Relaxed point defects in La3Pt8Ga3 (C2/m)

Each is one defect in a periodic cell, named by the atoms that it adds and removes. Nearby atoms may have rearranged, and its site needn't be the most stable one. Unless it was free, the lattice is the bulk crystal's, which may come from another functional.

One La vacancy (Ga12La11Pt32), relaxed in r2SCAN:
55
Lattice="-4.7508 4.3511 7.7575 -12.8443 -2.1756 7.7286 -1.4081 -2.1756 15.5438" pbc="T T T"
Ga -2.358 -0.01 3.865
Pt -4.702 -0.028 4.815
Pt -3.071 2.129 5.303
Pt -1.811 -0.025 6.477
Ga -10.016 -0.01 7.749
La -4.754 0.023 7.75
Pt -7.706 -0.043 8.992
Pt -11.722 0.006 9.545
Pt -3.604 2.16 9.576
Pt -6.428 2.117 10.183
La -9.776 -2.177 10.345
Pt -13.002 -2.185 10.396
La -9.695 2.175 10.355
Pt -4.786 -0.028 10.689
Ga -7.125 -0.013 11.61
Pt -9.449 -0.01 12.559
La -12.668 -0.034 12.782
La -4.541 2.207 12.807
Pt -7.835 -2.175 13.039
Pt -7.833 2.168 13.032
Pt -10.695 2.147 13.647
Pt -10.685 -2.162 13.675
Pt -6.565 -0.008 14.21
Pt -14.757 2.159 14.221
Ga -12.439 2.133 15.431
Ga -12.394 -2.152 15.492
Ga -14.721 -0.016 15.521
La -9.502 0 15.515
Ga -4.282 0.016 15.509
Ga -6.609 2.152 15.538
Ga -6.564 -2.133 15.599
Pt -4.246 -2.159 16.809
Pt -12.438 0.008 16.82
Pt -8.308 -2.147 17.383
Pt -8.318 2.162 17.355
Pt -11.171 -2.168 17.998
Pt -11.168 2.175 17.991
La -14.462 -2.207 18.223
La -6.336 0.034 18.248
Pt -9.555 0.01 18.471
Ga -11.879 0.013 19.419
Pt -14.217 0.028 20.341
Pt -6.001 2.185 20.633
La -9.309 -2.175 20.675
La -9.227 2.177 20.685
Pt -12.575 -2.117 20.847
Pt -15.399 -2.16 21.454
Pt -7.281 -0.006 21.485
Pt -11.297 0.043 22.038
La -14.249 -0.023 23.28
Ga -8.987 0.01 23.281
Pt -17.192 0.025 24.553
Pt -15.932 -2.129 25.727
Pt -14.301 0.028 26.215
Ga -16.645 0.01 27.165
